Relaxed crystal structures

Ba2BN2F (R-3m), relaxed in PBEsol:
{"group": "R-3m", "cell": {"a": 4.231, "c": 23.534}, "sites": [["F", "3a", 0, 0, 0], ["B", "3b", 0, 0, 0.5], ["Ba", "6c", 0, 0, 0.2626], ["N", "6c", 0, 0, 0.4428]]}

Ba2BN2F (Pnma), relaxed in r2SCAN:
{"group": "Pnma", "cell": {"a": 10.607, "b": 4.192, "c": 10.536}, "sites": [["Ba", "4c", 0.1777, 0.25, 0.9857], ["Ba", "4c", 0.0288, 0.25, 0.3346], ["F", "4c", 0.9494, 0.25, 0.095], ["N", "4c", 0.3579, 0.75, 0.0707], ["B", "4c", 0.2775, 0.75, 0.1701], ["N", "4c", 0.189, 0.75, 0.2602]]}

LuBN2 (R-3c), relaxed in r2SCAN:
{"group": "R-3c", "cell": {"a": 11.626, "c": 6.434}, "sites": [["Lu", "18e", 0.4527, 0, 0.25], ["B", "18e", 0.123, 0, 0.25], ["N", "18e", 0.2476, 0, 0.25], ["N", "18e", 0.8726, 0, 0.25]]}

CaThB2N4 (R32), relaxed in r2SCAN:
{"group": "R32", "cell": {"a": 12.011, "c": 6.868}, "sites": [["Th", "9d", 0.4576, 0, 0], ["B", "9d", 0.1201, 0, 0], ["N", "9d", 0.2453, 0, 0], ["N", "9d", 0.8758, 0, 0], ["Ca", "9e", 0.55, 0, 0.5], ["B", "9e", 0.8797, 0, 0.5], ["N", "9e", 0.7596, 0, 0.5], ["N", "9e", 0.1226, 0, 0.5]]}

LiTh2B3N6 (C2/c), relaxed in PBEsol:
{"group": "C2/c", "cell": {"a": 8.692, "b": 12.118, "c": 6.799, "beta": 128.39}, "sites": [["Li", "4e", 0, 0.4868, 0.25], ["Th", "8f", 0.6756, 0.7927, 0.6896], ["B", "4e", 0, 0.105, 0.25], ["B", "8f", 0.182, 0.9294, 0.3617], ["N", "4e", 0, 0.228, 0.25], ["N", "8f", 0.3613, 0.8648, 0.4892], ["N", "4e", 0, 0.8657, 0.25], ["N", "8f", 0.813, 0.0491, 0.137]]}

NaTh2B3N6 (C2/c), relaxed in PBEsol:
{"group": "C2/c", "cell": {"a": 8.58, "b": 12.005, "c": 6.907, "beta": 126.02}, "sites": [["Na", "4e", 0, 0.4629, 0.25], ["Th", "8f", 0.6749, 0.788, 0.6918], ["B", "4e", 0, 0.1081, 0.25], ["B", "8f", 0.1822, 0.9304, 0.3676], ["N", "4e", 0, 0.2327, 0.25], ["N", "8f", 0.3573, 0.8622, 0.4938], ["N", "4e", 0, 0.8677, 0.25], ["N", "8f", 0.8152, 0.0514, 0.1418]]}

CaLuThB3N6 (P-1), relaxed in r2SCAN:
{"group": "P-1", "cell": {"a": 7.187, "b": 7.257, "c": 7.174, "alpha": 109.65, "beta": 111.67, "gamma": 110.28}, "sites": [["Ca", "2i", 0.6901, 0.7726, 0.2416], ["Lu", "2i", 0.2625, 0.714, 0.8104], ["Th", "2i", 0.8054, 0.245, 0.6978], ["B", "2i", 0.3724, 0.1404, 0.248], ["B", "2i", 0.2491, 0.376, 0.1234], ["B", "2i", 0.1226, 0.2535, 0.3671], ["N", "2i", 0.4877, 0.0072, 0.2375], ["N", "2i", 0.2382, 0.5009, 0.0009], ["N", "2i", 0.006, 0.2682, 0.4945], ["N", "2i", 0.1048, 0.3599, 0.2248], ["N", "2i", 0.2499, 0.132, 0.3727], ["N", "2i", 0.394, 0.277, 0.1399]]}
